Relaxed structures: P42/mnm CoF2(101) on Pnma GeS(100)

2 cells of CoF2(101) on 3 of GeS(100), with [010] along [001]; the film is strained by −3.8% and −4.8% in the plane and +5.1% along its normal. The learned potential PET-MAD placed the film on the substrate, for up to three pairs of terminations. DFT then relaxed up to 6 Å on each side of the interface, with the rest of the substrate held and the rest of the film rigid, and the same atoms of each slab alone.

The interface (28 Co, 56 F, 30 Ge and 30 S atoms), relaxed in r2SCAN+rVV10:
144
Lattice="0 4.4093 0 -10.8062 0 0 0 0 60.48" pbc="T T F"
Ge -8.105 2.646 7.935
Ge -4.503 2.646 7.935
Ge -0.901 2.646 7.935
S -9.903 4.247 8.246
S -6.301 4.247 8.246
S -2.699 4.247 8.246
S -8.101 2.056 10.277
S -4.499 2.056 10.277
S -0.897 2.056 10.277
Ge -9.902 0.457 10.578
Ge -6.3 0.457 10.578
Ge -2.698 0.457 10.578
Ge -8.105 3.83 13.3
Ge -4.503 3.83 13.3
Ge -0.9 3.83 13.3
S -9.906 2.235 13.595
S -6.304 2.235 13.595
S -2.702 2.235 13.595
S -8.105 0.03 15.665
S -4.503 0.03 15.665
S -0.9 0.03 15.665
Ge -9.906 1.626 15.96
Ge -6.304 1.626 15.96
Ge -2.702 1.626 15.96
Ge -8.105 2.784 18.559
Ge -4.503 2.784 18.559
Ge -0.9 2.784 18.559
S -9.906 4.379 18.855
S -6.304 4.379 18.855
S -2.702 4.379 18.855
S -8.105 2.174 20.924
S -4.503 2.174 20.924
S -0.9 2.174 20.924
Ge -9.906 0.579 21.22
Ge -6.304 0.579 21.22
Ge -2.702 0.579 21.22
Ge -8.105 3.83 23.819
Ge -4.503 3.83 23.819
Ge -0.9 3.83 23.819
S -9.906 2.235 24.114
S -6.304 2.235 24.114
S -2.702 2.235 24.114
S -8.105 0.03 26.184
S -4.503 0.03 26.184
S -0.9 0.03 26.184
Ge -9.906 1.626 26.479
Ge -6.304 1.626 26.479
Ge -2.702 1.626 26.479
Ge -0.901 2.697 29.114
Ge -8.101 2.695 29.198
Ge -4.525 2.686 29.187
S -2.719 4.287 29.403
S -9.903 4.292 29.468
S -6.31 4.295 29.555
S -0.923 2.082 31.45
S -8.126 2.087 31.547
S -4.483 2.063 31.538
Ge -2.679 0.448 31.751
Ge -9.946 0.494 31.812
Ge -6.311 0.529 31.887
F -2.916 1.208 34.442
F -0.203 1.887 34.431
F -8.358 1.116 34.454
F -5.67 1.962 34.463
Co -6.694 0.489 35.197
Co -1.292 0.52 35.243
Co -9.39 2.548 35.236
Co -4.017 2.567 35.24
F -7.717 3.381 35.994
F -2.331 3.415 35.998
F -10.435 4.06 36.007
F -5.011 4.106 35.986
F -6.67 1.163 37.158
F -1.249 1.188 37.175
F -9.359 1.876 37.175
F -3.968 1.899 37.179
Co -10.379 0.411 37.964
Co -4.988 0.425 37.96
Co -7.676 2.636 37.957
Co -2.281 2.649 37.962
F -6.063 3.446 38.81
F -0.668 3.454 38.819
F -8.767 4.009 38.816
F -3.371 4.025 38.81
F -10.296 1.291 39.857
F -4.892 1.291 39.857
F -7.596 1.769 39.857
F -2.193 1.769 39.857
Co -8.699 0.426 40.715
Co -3.296 0.426 40.715
Co -5.997 2.632 40.717
Co -0.594 2.632 40.717
F -9.804 3.498 41.578
F -4.401 3.498 41.578
F -7.104 3.973 41.576
F -1.7 3.973 41.576
F -8.565 1.291 42.611
F -3.162 1.291 42.611
F -5.866 1.769 42.611
F -0.463 1.769 42.611
Co -6.969 0.426 43.469
Co -1.565 0.426 43.469
Co -9.67 2.632 43.47
Co -4.267 2.632 43.47
F -8.074 3.498 44.331
F -2.671 3.498 44.331
F -10.776 3.973 44.33
F -5.373 3.973 44.33
F -6.835 1.291 45.365
F -1.432 1.291 45.365
F -9.539 1.769 45.364
F -4.136 1.769 45.364
Co -10.642 0.426 46.223
Co -5.238 0.426 46.223
Co -7.94 2.632 46.224
Co -2.537 2.632 46.224
F -6.344 3.498 47.085
F -0.941 3.498 47.085
F -9.046 3.973 47.083
F -3.643 3.973 47.083
F -10.603 1.259 48.126
F -5.2 1.259 48.126
F -7.903 1.8 48.125
F -2.5 1.8 48.125
Co -9.009 0.454 48.986
Co -3.606 0.454 48.986
Co -6.307 2.604 48.985
Co -0.904 2.604 48.985
F -10.048 3.404 49.751
F -4.645 3.404 49.751
F -7.346 4.064 49.751
F -1.943 4.064 49.751
F -8.987 1.202 50.941
F -3.584 1.202 50.941
F -6.283 1.853 50.94
F -0.88 1.853 50.94
Co -7.323 0.295 51.681
Co -1.92 0.295 51.681
Co -10.026 2.762 51.68
Co -4.622 2.762 51.68
F -8.411 3.352 52.524
F -3.008 3.352 52.524
F -5.71 4.116 52.522
F -0.307 4.116 52.522

The strained slab of P42/mnm CoF2(101) alone (28 Co and 56 F atoms), relaxed in r2SCAN+rVV10:
84
Lattice="0 4.4093 0 -10.8062 0 0 0 0 32" pbc="T T F"
F -8.302 1.158 6.94
F -2.9 1.157 6.94
F -5.601 1.894 6.943
F -0.197 1.892 6.939
Co -6.688 0.534 7.772
Co -1.285 0.534 7.771
Co -9.389 2.516 7.77
Co -3.985 2.516 7.772
F -7.715 3.399 8.525
F -2.31 3.4 8.525
F -10.417 4.058 8.525
F -5.014 4.058 8.526
F -6.656 1.182 9.711
F -1.252 1.182 9.71
F -9.355 1.863 9.707
F -3.953 1.864 9.71
Co -10.394 0.404 10.489
Co -4.991 0.404 10.49
Co -7.692 2.643 10.489
Co -2.288 2.643 10.489
F -6.092 3.449 11.349
F -0.687 3.448 11.348
F -8.794 4.006 11.347
F -3.39 4.007 11.347
F -10.351 1.284 12.385
F -4.948 1.284 12.385
F -7.652 1.763 12.384
F -2.249 1.763 12.384
Co -8.755 0.42 13.243
Co -3.352 0.42 13.243
Co -6.053 2.625 13.244
Co -0.65 2.625 13.244
F -9.86 3.491 14.105
F -4.457 3.491 14.105
F -7.159 3.966 14.104
F -1.756 3.966 14.104
F -8.621 1.284 15.138
F -3.218 1.284 15.138
F -5.922 1.763 15.138
F -0.519 1.763 15.138
Co -7.024 0.42 15.997
Co -1.621 0.42 15.997
Co -9.726 2.625 15.998
Co -4.323 2.625 15.998
F -8.13 3.491 16.859
F -2.727 3.491 16.859
F -5.429 3.966 16.857
F -0.026 3.966 16.857
F -6.891 1.284 17.892
F -1.488 1.284 17.892
F -9.595 1.763 17.892
F -4.192 1.763 17.892
Co -10.697 0.42 18.75
Co -5.294 0.42 18.75
Co -7.996 2.625 18.752
Co -2.593 2.625 18.752
F -6.4 3.491 19.613
F -0.997 3.491 19.613
F -9.102 3.966 19.611
F -3.699 3.966 19.611
F -10.659 1.252 20.653
F -5.256 1.252 20.653
F -7.959 1.793 20.653
F -2.556 1.793 20.653
Co -9.065 0.448 21.514
Co -3.662 0.448 21.514
Co -6.363 2.598 21.513
Co -0.96 2.598 21.513
F -10.104 3.397 22.279
F -4.701 3.397 22.279
F -7.402 4.057 22.279
F -1.998 4.057 22.279
F -9.043 1.195 23.469
F -3.64 1.195 23.469
F -6.339 1.847 23.468
F -0.936 1.847 23.468
Co -7.379 0.288 24.208
Co -1.976 0.288 24.208
Co -10.082 2.756 24.208
Co -4.678 2.756 24.208
F -5.766 4.109 25.05
F -0.363 4.109 25.05
F -8.467 3.345 25.052
F -3.064 3.345 25.052
